Relaxed structures: P21/m MoTe2(001) on R-3m YOF(01-12)

6 cells of MoTe2(001) on 5 of YOF(01-12), with [010] along [01-1-1]; the film is strained by −0.3% and −5.0% in the plane and +4.2% along its normal. The learned potential PET-MAD placed the film on the substrate, for up to three pairs of terminations. DFT then relaxed up to 6 Å on each side of the interface, with the rest of the substrate held and the rest of the film rigid, and the same atoms of each slab alone.

The interface (60 F, 24 Mo, 60 O, 48 Te and 60 Y atoms), relaxed in r2SCAN+rVV10:
252
Lattice="0 6.6469 0 -18.9302 0 0 0 0 44.8" pbc="T T F"
F -17.037 1.251 6.76
F -13.251 1.251 6.76
F -9.465 1.251 6.76
F -5.679 1.251 6.76
F -1.893 1.251 6.76
O -18.928 4.604 6.902
O -15.142 4.604 6.902
O -11.356 4.604 6.902
O -7.57 4.604 6.902
O -3.784 4.604 6.902
Y -18.927 2.542 7.648
Y -15.141 2.542 7.648
Y -11.355 2.542 7.648
Y -7.569 2.542 7.648
Y -3.783 2.542 7.648
Y -17.036 5.513 7.664
Y -13.25 5.513 7.664
Y -9.464 5.513 7.664
Y -5.678 5.513 7.664
Y -1.892 5.513 7.664
F -15.144 0.275 8.379
F -11.358 0.275 8.379
F -7.572 0.275 8.379
F -3.786 0.275 8.379
F 0 0.275 8.379
O -17.035 3.366 8.489
O -13.249 3.366 8.489
O -9.463 3.366 8.489
O -5.677 3.366 8.489
O -1.891 3.366 8.489
O -17.037 5.735 9.918
O -13.251 5.735 9.918
O -9.464 5.735 9.918
O -5.678 5.735 9.918
O -1.892 5.735 9.918
F -18.927 2.275 10.002
F -15.142 2.275 10.002
F -11.355 2.275 10.002
F -7.569 2.275 10.002
F -3.783 2.275 10.002
Y -17.037 3.607 10.705
Y -13.251 3.607 10.705
Y -9.465 3.607 10.705
Y -5.679 3.607 10.705
Y -1.893 3.607 10.705
Y -15.144 6.623 10.779
Y -11.358 6.623 10.779
Y -7.572 6.623 10.779
Y -3.786 6.623 10.779
Y 0 6.623 10.779
F -17.037 1.315 11.475
F -13.251 1.315 11.475
F -9.464 1.315 11.475
F -5.678 1.315 11.475
F -1.893 1.315 11.475
O -15.144 4.492 11.551
O -11.358 4.492 11.551
O -7.572 4.492 11.551
O -3.786 4.492 11.551
O 0 4.492 11.551
O -15.144 0.181 13.049
O -11.358 0.181 13.049
O -7.572 0.181 13.049
O -3.786 0.181 13.049
O 0 0.181 13.049
F -17.037 3.334 13.108
F -13.251 3.334 13.108
F -9.465 3.334 13.108
F -5.679 3.334 13.108
F -1.893 3.334 13.108
Y -15.144 4.681 13.796
Y -11.358 4.681 13.796
Y -7.572 4.681 13.796
Y -3.786 4.681 13.796
Y 0 4.681 13.796
Y -17.037 1.065 13.898
Y -13.251 1.065 13.898
Y -9.465 1.065 13.898
Y -5.679 1.065 13.898
Y -1.893 1.065 13.898
F -15.144 2.412 14.586
F -11.358 2.412 14.586
F -7.572 2.412 14.586
F -3.786 2.412 14.586
F 0 2.412 14.586
O -17.037 5.566 14.646
O -13.251 5.566 14.646
O -9.465 5.566 14.646
O -5.679 5.566 14.646
O -1.893 5.566 14.646
O -17.037 1.259 16.145
O -13.251 1.259 16.145
O -9.465 1.259 16.145
O -5.679 1.259 16.145
O -1.893 1.259 16.145
F -15.144 4.412 16.204
F -11.358 4.412 16.204
F -7.572 4.412 16.204
F -3.786 4.412 16.204
F 0 4.412 16.204
Y -17.037 5.76 16.892
Y -13.251 5.76 16.892
Y -9.465 5.76 16.892
Y -5.679 5.76 16.892
Y -1.893 5.76 16.892
Y -15.144 2.143 16.995
Y -11.358 2.143 16.995
Y -7.572 2.143 16.995
Y -3.786 2.143 16.995
Y 0 2.143 16.995
F -17.037 3.491 17.683
F -13.251 3.491 17.683
F -9.465 3.491 17.683
F -5.679 3.491 17.683
F -1.893 3.491 17.683
O -15.144 6.644 17.742
O -11.358 6.644 17.742
O -7.572 6.644 17.742
O -3.786 6.644 17.742
O 0 6.644 17.742
O -15.143 2.332 19.237
O -11.36 2.331 19.238
O -7.571 2.331 19.237
O -3.787 2.331 19.237
O 0 2.334 19.235
F -17.037 5.498 19.307
F -13.251 5.498 19.306
F -9.465 5.495 19.306
F -5.679 5.498 19.306
F -1.893 5.498 19.307
Y -15.144 0.197 20.003
Y -11.359 0.196 20.003
Y -7.571 0.196 20.003
Y -3.786 0.197 20.004
Y 0 0.197 20
Y -17.038 3.221 20.074
Y -13.253 3.217 20.076
Y -9.465 3.217 20.071
Y -5.678 3.217 20.076
Y -1.892 3.22 20.074
F -15.141 4.56 20.776
F -11.36 4.561 20.777
F -7.571 4.561 20.777
F -3.789 4.559 20.775
F 0 4.56 20.779
O -17.039 1.086 20.85
O -13.252 1.083 20.86
O -9.465 1.081 20.852
O -5.679 1.082 20.86
O -1.891 1.087 20.85
O -17.034 3.456 22.291
O -13.251 3.452 22.293
O -9.465 3.454 22.283
O -5.681 3.453 22.292
O -1.894 3.456 22.29
F -15.159 6.544 22.393
F -11.361 6.547 22.4
F -7.57 6.545 22.404
F -3.77 6.543 22.393
F 0 6.547 22.391
Y -17.042 1.298 23.089
Y -13.245 1.297 23.108
Y -9.465 1.304 23.095
Y -5.685 1.297 23.108
Y -1.889 1.298 23.09
Y -15.144 4.282 23.128
Y -11.36 4.279 23.122
Y -7.571 4.278 23.123
Y -3.786 4.28 23.125
Y 0 4.286 23.135
O -3.79 2.201 23.846
O 0.001 2.209 23.84
O -15.141 2.2 23.851
O -11.349 2.212 23.854
O -7.58 2.212 23.855
F -9.471 5.59 23.945
F -17.051 5.598 23.971
F -13.276 5.608 23.955
F -5.65 5.607 23.956
F -1.878 5.596 23.973
Te -15.713 0.524 26.715
Te -9.398 0.543 26.738
Te -3.096 0.535 26.724
Te -15.708 3.871 26.72
Te -9.402 3.851 26.732
Te -3.103 3.861 26.727
Te -18.815 2.192 27.286
Te -12.506 2.191 27.274
Te -6.183 2.19 27.283
Te -18.811 5.513 27.268
Te -12.485 5.514 27.289
Te -6.202 5.515 27.294
Mo -16.374 2.195 28.7
Mo -10.07 2.196 28.726
Mo -3.757 2.195 28.715
Mo -16.379 5.52 28.72
Mo -10.063 5.519 28.723
Mo -3.756 5.521 28.724
Mo -14.084 0.529 28.883
Mo -7.771 0.536 28.897
Mo -1.463 0.529 28.887
Mo -14.082 3.859 28.884
Mo -7.773 3.852 28.896
Mo -1.463 3.859 28.885
Te -17.957 0.537 30.309
Te -11.653 0.532 30.317
Te -5.336 0.536 30.321
Te -17.959 3.853 30.307
Te -11.653 3.857 30.319
Te -5.338 3.855 30.319
Te -14.76 2.194 30.875
Te -8.449 2.194 30.895
Te -2.133 2.194 30.883
Te -14.754 5.517 30.884
Te -8.443 5.517 30.893
Te -2.129 5.517 30.886
Te -18.347 2.176 34.037
Te -12.037 2.176 34.037
Te -5.727 2.176 34.037
Te -18.347 5.5 34.037
Te -12.037 5.5 34.037
Te -5.727 5.5 34.037
Te -15.203 0.511 34.61
Te -8.893 0.511 34.61
Te -2.583 0.511 34.61
Te -15.203 3.835 34.61
Te -8.893 3.835 34.61
Te -2.583 3.835 34.61
Mo -17.653 0.513 36.028
Mo -11.343 0.513 36.028
Mo -5.032 0.513 36.028
Mo -17.653 3.836 36.028
Mo -11.343 3.836 36.028
Mo -5.032 3.836 36.028
Mo -13.628 2.18 36.216
Mo -7.318 2.18 36.216
Mo -1.008 2.18 36.216
Mo -13.628 5.503 36.216
Mo -7.318 5.503 36.216
Mo -1.008 5.503 36.216
Te -16.078 2.18 37.652
Te -9.768 2.18 37.652
Te -3.458 2.18 37.652
Te -16.078 5.504 37.652
Te -9.768 5.504 37.652
Te -3.458 5.504 37.652
Te -12.932 0.516 38.202
Te -6.622 0.516 38.202
Te -0.312 0.516 38.202
Te -12.932 3.839 38.202
Te -6.622 3.839 38.202
Te -0.312 3.839 38.202

The strained slab of P21/m MoTe2(001) alone (24 Mo and 48 Te atoms), relaxed in r2SCAN+rVV10:
72
Lattice="0 6.6469 0 -18.9302 0 0 0 0 25.6" pbc="T T F"
Te -15.721 0.495 7.082
Te -9.41 0.493 7.081
Te -3.097 0.492 7.079
Te -15.72 3.818 7.08
Te -9.409 3.817 7.079
Te -3.099 3.815 7.081
Te -18.816 2.155 7.632
Te -12.506 2.157 7.634
Te -6.194 2.154 7.632
Te -18.815 5.477 7.631
Te -12.506 5.48 7.633
Te -6.195 5.479 7.633
Mo -16.384 2.158 9.071
Mo -10.073 2.156 9.07
Mo -3.762 2.151 9.07
Mo -16.384 5.478 9.071
Mo -10.073 5.476 9.07
Mo -3.761 5.48 9.07
Mo -14.084 0.492 9.238
Mo -7.772 0.493 9.237
Mo -1.462 0.489 9.237
Mo -14.084 3.819 9.238
Mo -7.772 3.814 9.236
Mo -1.462 3.816 9.237
Te -17.961 0.493 10.67
Te -11.651 0.491 10.668
Te -5.34 0.491 10.669
Te -17.961 3.817 10.671
Te -11.651 3.815 10.67
Te -5.34 3.813 10.668
Te -14.761 2.155 11.231
Te -8.45 2.153 11.232
Te -2.138 2.153 11.23
Te -14.763 5.479 11.233
Te -8.449 5.477 11.23
Te -2.139 5.476 11.232
Te -18.585 2.157 14.329
Te -12.275 2.157 14.329
Te -5.965 2.157 14.329
Te -18.585 5.481 14.329
Te -12.275 5.481 14.329
Te -5.965 5.481 14.329
Te -15.441 0.492 14.902
Te -9.131 0.492 14.902
Te -2.821 0.492 14.902
Te -15.441 3.816 14.902
Te -9.131 3.816 14.902
Te -2.821 3.816 14.902
Mo -17.891 0.494 16.32
Mo -11.581 0.494 16.32
Mo -5.271 0.494 16.32
Mo -17.891 3.817 16.32
Mo -11.581 3.817 16.32
Mo -5.271 3.817 16.32
Mo -13.866 2.161 16.508
Mo -7.556 2.161 16.508
Mo -1.246 2.161 16.508
Mo -13.866 5.484 16.508
Mo -7.556 5.484 16.508
Mo -1.246 5.484 16.508
Te -16.316 2.161 17.944
Te -10.006 2.161 17.944
Te -3.696 2.161 17.944
Te -16.316 5.485 17.944
Te -10.006 5.485 17.944
Te -3.696 5.485 17.944
Te -13.17 0.497 18.494
Te -6.86 0.497 18.494
Te -0.55 0.497 18.494
Te -13.17 3.82 18.494
Te -6.86 3.82 18.494
Te -0.55 3.82 18.494

The strained slab of P21/m MoTe2(001) alone (24 Mo and 48 Te atoms), relaxed in r2SCAN+rVV10:
72
Lattice="0 6.6469 0 -18.9302 0 0 0 0 25.6" pbc="T T F"
Te -15.871 0.543 7.084
Te -9.561 0.542 7.084
Te -3.252 0.542 7.084
Te -15.871 3.867 7.083
Te -9.561 3.865 7.084
Te -3.252 3.865 7.083
Te -12.783 2.203 7.631
Te -6.473 2.204 7.631
Te -0.164 2.205 7.631
Te -12.783 5.527 7.631
Te -6.474 5.528 7.63
Te -0.163 5.529 7.631
Mo -15.213 2.206 9.078
Mo -8.903 2.203 9.078
Mo -2.594 2.204 9.078
Mo -15.213 5.528 9.078
Mo -8.903 5.527 9.078
Mo -2.594 5.528 9.078
Mo -17.514 0.543 9.232
Mo -11.204 0.541 9.233
Mo -4.895 0.54 9.232
Mo -17.514 3.865 9.232
Mo -11.204 3.865 9.233
Mo -4.895 3.867 9.232
Te -13.631 0.543 10.672
Te -7.321 0.541 10.673
Te -1.011 0.542 10.672
Te -13.631 3.867 10.673
Te -7.321 3.865 10.673
Te -1.011 3.865 10.672
Te -16.858 2.203 11.232
Te -10.548 2.203 11.232
Te -4.24 2.203 11.23
Te -16.859 5.527 11.231
Te -10.548 5.526 11.232
Te -4.239 5.527 11.232
Te -14.274 2.208 14.319
Te -7.963 2.208 14.319
Te -1.653 2.208 14.319
Te -14.274 5.531 14.319
Te -7.963 5.531 14.319
Te -1.653 5.531 14.319
Te -17.424 0.542 14.901
Te -11.114 0.542 14.901
Te -4.804 0.542 14.901
Te -17.424 3.866 14.901
Te -11.114 3.866 14.901
Te -4.804 3.866 14.901
Mo -14.97 0.545 16.311
Mo -8.66 0.545 16.311
Mo -2.35 0.545 16.311
Mo -14.97 3.868 16.311
Mo -8.66 3.868 16.311
Mo -2.35 3.868 16.311
Mo -12.687 2.205 16.508
Mo -6.377 2.205 16.508
Mo -0.066 2.205 16.508
Mo -12.687 5.529 16.508
Mo -6.377 5.529 16.508
Mo -0.066 5.529 16.508
Te -16.547 2.204 17.935
Te -10.238 2.204 17.935
Te -3.927 2.204 17.935
Te -16.547 5.528 17.935
Te -10.238 5.528 17.935
Te -3.927 5.528 17.935
Te -13.386 0.545 18.493
Te -7.076 0.545 18.493
Te -0.766 0.545 18.493
Te -13.386 3.868 18.493
Te -7.076 3.868 18.493
Te -0.766 3.868 18.493
